Relaxed structures: Cmcm SrSn(010) on F-43m ZnSe(110)

4 cells of SrSn(010) on 4 of ZnSe(110), with [101] along [1-1-2]; the film is strained by +3.0% and −4.1% in the plane and +0.6% along its normal. The learned potential PET-MAD placed the film on the substrate, for up to three pairs of terminations. DFT then relaxed up to 6 Å on each side of the interface, with the rest of the substrate held and the rest of the film rigid, and the same atoms of each slab alone.

The interface (40 Se, 16 Sn, 16 Sr and 40 Zn atoms), relaxed in r2SCAN+rVV10:
112
Lattice="3.9914 5.6447 0 -11.9743 5.6447 0 0 0 43.2" pbc="T T F"
Se -7.986 4.356 6.665
Se -3.995 4.356 6.665
Se -0.003 4.356 6.665
Se -7.986 10.001 6.665
Zn -5.992 3.236 7.297
Zn -2 3.236 7.297
Zn 1.991 3.236 7.297
Zn -5.992 8.88 7.297
Zn -7.982 5.633 8.734
Zn -3.991 5.633 8.734
Zn 0.001 5.633 8.734
Zn -7.982 11.277 8.734
Se -1.996 1.408 8.835
Se -9.979 7.052 8.835
Se -5.988 7.052 8.835
Se -1.996 7.052 8.835
Zn -5.986 2.833 10.833
Zn -1.994 2.833 10.833
Zn 1.997 2.833 10.833
Se -7.982 4.252 10.79
Se -3.991 4.252 10.79
Se 0.001 4.252 10.79
Zn -5.986 8.478 10.833
Se -7.982 9.897 10.79
Zn 0 0 12.803
Se -1.996 1.411 12.803
Zn -7.983 5.645 12.803
Zn -3.991 5.645 12.803
Zn 0 5.645 12.803
Se -9.979 7.056 12.803
Se -5.987 7.056 12.803
Se -1.996 7.056 12.803
Zn -5.987 2.822 14.799
Zn -1.996 2.822 14.799
Zn 1.996 2.822 14.799
Se -7.983 4.234 14.799
Se -3.991 4.234 14.799
Se 0 4.233 14.799
Zn -5.987 8.467 14.799
Se -7.983 9.878 14.799
Zn 0 0 16.794
Se -1.996 1.411 16.794
Zn -7.983 5.645 16.794
Zn -3.991 5.645 16.794
Zn 0 5.645 16.794
Se -9.979 7.056 16.794
Se -5.987 7.056 16.794
Se -1.996 7.056 16.794
Zn -5.987 2.822 18.79
Zn -1.996 2.822 18.79
Zn 1.996 2.822 18.79
Se -7.983 4.234 18.79
Se -3.991 4.234 18.79
Se 0 4.233 18.79
Zn -5.987 8.467 18.79
Se -7.983 9.878 18.79
Zn -3.999 5.711 20.709
Zn 0.005 5.651 20.735
Se -9.977 6.989 20.74
Se -1.978 1.383 20.783
Zn -7.962 5.601 20.837
Se -5.997 7.093 20.806
Se -1.977 7.082 20.786
Zn -7.976 11.205 20.881
Se 0.073 4.088 22.64
Zn -6.033 2.957 22.721
Se -3.947 4.249 22.686
Zn -1.978 2.794 22.781
Zn -9.874 8.275 22.791
Zn -5.936 8.542 22.799
Se -7.968 4.342 22.915
Se -8.015 9.841 22.949
Zn 0.061 5.978 23.994
Zn -3.872 6.127 24.121
Se -1.852 7.181 24.736
Se -10.039 6.898 24.751
Se -5.883 7.133 24.841
Se -2.055 1.524 24.852
Zn 3.817 5.581 25.084
Zn -7.926 5.588 25.357
Sr -6.008 9.36 27.122
Sr 0.885 2.48 27.236
Sr -5.219 5.279 27.32
Sr -0.108 6.816 27.298
Sn 2.873 5.165 27.856
Sn -2.12 3.996 27.983
Sn -8.164 6.583 28.13
Sn -3.11 8.094 28.211
Sn -1.515 1.754 29.765
Sn -8.48 8.913 29.985
Sn -7.513 4.582 30.093
Sn -2.528 5.945 30.071
Sr -4.516 3.146 30.612
Sr 0.473 4.566 30.551
Sr -10.53 5.996 30.58
Sr -5.566 7.392 30.622
Sr -1.548 1.734 33.368
Sr -7.535 4.557 33.368
Sr -2.545 5.968 33.368
Sr -8.533 8.79 33.368
Sn -4.542 3.151 34.093
Sn 0.447 4.562 34.093
Sn -10.529 5.973 34.093
Sn -5.54 7.384 34.093
Sn 0.949 2.443 36.075
Sn -5.038 5.266 36.075
Sn -0.049 6.677 36.075
Sn -6.036 9.499 36.075
Sr -2.043 3.853 36.582
Sr 2.946 5.265 36.582
Sr -8.03 6.676 36.582
Sr -3.041 8.087 36.582

The strained slab of Cmcm SrSn(010) alone (16 Sn and 16 Sr atoms), relaxed in r2SCAN+rVV10:
32
Lattice="3.9914 5.6447 0 -11.9743 5.6447 0 0 0 22.4" pbc="T T F"
Sr 0.983 2.359 6.619
Sr -5.004 5.181 6.619
Sr -0.015 6.592 6.62
Sr -6.002 9.415 6.618
Sn -2.01 3.77 7.153
Sn 2.979 5.181 7.152
Sn -7.998 6.592 7.151
Sn -3.008 8.003 7.151
Sn -1.514 1.651 9.108
Sn -7.501 4.474 9.107
Sn -2.512 5.886 9.108
Sn -8.499 8.707 9.107
Sr -4.507 3.064 9.836
Sr 0.481 4.473 9.837
Sr -10.495 5.885 9.836
Sr -5.506 7.297 9.837
Sr -1.512 1.645 12.547
Sr -7.499 4.467 12.547
Sr -2.51 5.878 12.547
Sr -8.497 8.701 12.547
Sn -4.506 3.061 13.271
Sn 0.483 4.472 13.271
Sn -10.494 5.883 13.271
Sn -5.504 7.295 13.271
Sn 0.984 2.354 15.254
Sn -5.003 5.176 15.254
Sn -0.013 6.587 15.254
Sn -6.001 9.41 15.254
Sr -2.007 3.764 15.761
Sr 2.982 5.175 15.761
Sr -7.994 6.586 15.761
Sr -3.005 7.997 15.761
